Relaxed surfaces of HfRuGa (P-62m)

Miller indices refer to the conventional cell with roughly a = 7.1 Å, c = 3.4 Å. A slab's termination, or an adsorbate's site, needn't be the most stable one. Unless it was free, the lattice is the bulk crystal's, which may come from another functional.

A (10-11) slab (9 Ga, 9 Hf and 9 Ru atoms), relaxed in r2SCAN with the first 16 atoms held:
27
Lattice="7.0395 0 0 3.5198 6.9672 0 0 0 23.3768" pbc="T T F"
Hf 4.614 3.396 6.334
Ru 5.289 5.934 6.874
Hf 1.5 1.848 7.066
Ga 7.139 4.238 7.163
Ru 2.633 4.516 7.427
Ga 10.261 6.905 7.796
Hf 7.522 6.853 7.949
Ga 3.592 2.516 8.59
Ru 6.169 2.202 8.671
Hf 4.937 4.819 9.201
Ru 1.822 0.816 9.488
Hf 8.457 3.781 9.775
Ru 9.648 6.403 10.252
Ga 7.04 6.005 10.472
Hf 4.204 1.633 10.964
Ga 7.04 1.633 10.964
Ga 3.476 4.259 11.401
Ru 6.104 3.855 11.699
Hf 4.971 6.456 12.163
Ru 1.87 2.501 12.397
Hf 8.409 5.503 12.76
Ru 5.993 1.12 13.158
Ga 3.431 0.786 13.626
Hf 4.427 3.396 13.748
Ga 7.243 3.171 14.067
Ru 5.963 5.395 14.292
Ga 3.801 6.636 14.682

A (10-11) slab (9 Ga, 9 Hf and 9 Ru atoms), relaxed in r2SCAN with the first 16 atoms held:
27
Lattice="7.0395 0 0 3.5198 6.9672 0 0 0 23.3768" pbc="T T F"
Ga 3.826 6.625 6.192
Ru 5.99 5.381 6.594
Ga 7.277 3.165 6.817
Hf 4.472 3.373 7.101
Ga 3.446 0.776 7.253
Ru 6.013 1.109 7.714
Hf 8.434 5.504 8.131
Ru 1.882 2.472 8.488
Hf 4.978 6.456 8.713
Ru 6.128 3.83 9.201
Ga 3.52 4.227 9.421
Hf 4.204 1.633 9.913
Ga 7.04 1.633 9.913
Ga 7.04 6.005 10.405
Ru 9.648 6.403 10.625
Hf 8.457 3.781 11.101
Ru 1.76 0.78 11.464
Hf 4.934 4.863 11.736
Ru 6.146 2.193 12.221
Ga 3.569 2.518 12.274
Hf 7.498 6.859 12.947
Ga 10.238 6.901 13.12
Ru 2.626 4.501 13.468
Ga 7.129 4.237 13.715
Hf 1.492 1.852 13.84
Ru 5.279 5.928 14.056
Hf 4.616 3.348 14.536

A (10-11) slab with H added as an adsorbate (9 Ga, 1 H, 9 Hf and 9 Ru atoms), relaxed in r2SCAN with the first 16 atoms held:
28
Lattice="7.0395 0 0 3.5198 6.9672 0 0 0 23.3768" pbc="T T F"
Ga 3.826 6.625 6.192
Ru 5.99 5.381 6.594
Ga 7.277 3.165 6.817
Hf 4.472 3.373 7.101
Ga 3.446 0.776 7.253
Ru 6.013 1.109 7.714
Hf 8.434 5.504 8.131
Ru 1.882 2.472 8.488
Hf 4.978 6.456 8.713
Ru 6.128 3.83 9.201
Ga 3.52 4.227 9.421
Hf 4.204 1.633 9.913
Ga 7.04 1.633 9.913
Ga 7.04 6.005 10.405
Ru 9.648 6.403 10.625
Hf 8.457 3.781 11.101
Ru 1.749 0.775 11.476
Hf 4.924 4.852 11.727
Ru 6.155 2.188 12.216
Ga 3.574 2.511 12.288
Hf 7.487 6.859 12.944
Ga 10.22 6.918 13.147
Ru 2.641 4.518 13.462
Ga 7.132 4.242 13.656
Hf 1.491 1.875 13.835
Ru 5.236 5.898 14.078
Hf 4.65 3.359 14.541
H 2.775 0.301 14.669

A (10-11) slab with H added as an adsorbate (9 Ga, 1 H, 9 Hf and 9 Ru atoms), relaxed in r2SCAN with the first 16 atoms held:
28
Lattice="7.0395 0 0 3.5198 6.9672 0 0 0 23.3768" pbc="T T F"
Ga 3.826 6.625 6.192
Ru 5.99 5.381 6.594
Ga 7.277 3.165 6.817
Hf 4.472 3.373 7.101
Ga 3.446 0.776 7.253
Ru 6.013 1.109 7.714
Hf 8.434 5.504 8.131
Ru 1.882 2.472 8.488
Hf 4.978 6.456 8.713
Ru 6.128 3.83 9.201
Ga 3.52 4.227 9.421
Hf 4.204 1.633 9.913
Ga 7.04 1.633 9.913
Ga 7.04 6.005 10.405
Ru 9.648 6.403 10.625
Hf 8.457 3.781 11.101
Ru 1.766 0.768 11.487
Hf 4.92 4.869 11.72
Ru 6.12 2.221 12.213
Ga 3.555 2.535 12.28
Hf 7.497 6.887 12.946
Ga 10.25 6.93 13.074
Ru 2.616 4.524 13.455
Ga 7.126 4.269 13.606
Hf 1.494 1.863 13.874
Ru 5.259 6.024 14.115
Hf 4.633 3.43 14.527
H 5.152 5.129 15.596

A (10-11) slab with H added as an adsorbate (9 Ga, 1 H, 9 Hf and 9 Ru atoms), relaxed in r2SCAN with the first 16 atoms held:
28
Lattice="7.0395 0 0 3.5198 6.9672 0 0 0 23.3768" pbc="T T F"
Hf 4.614 3.396 6.334
Ru 5.289 5.934 6.874
Hf 1.5 1.848 7.066
Ga 7.139 4.238 7.163
Ru 2.633 4.516 7.427
Ga 10.261 6.905 7.796
Hf 7.522 6.853 7.949
Ga 3.592 2.516 8.59
Ru 6.169 2.202 8.671
Hf 4.937 4.819 9.201
Ru 1.822 0.816 9.488
Hf 8.457 3.781 9.775
Ru 9.648 6.403 10.252
Ga 7.04 6.005 10.472
Hf 4.204 1.633 10.964
Ga 7.04 1.633 10.964
Ga 3.48 4.264 11.393
Ru 6.104 3.848 11.703
Hf 4.978 6.478 12.158
Ru 1.868 2.527 12.435
Hf 8.382 5.481 12.755
Ru 6.001 1.142 13.175
Ga 3.468 0.762 13.654
Hf 4.371 3.373 13.739
Ga 7.171 3.198 14.062
Ru 5.863 5.499 14.321
Ga 3.613 6.449 14.629
H 5.387 6.6 15.506
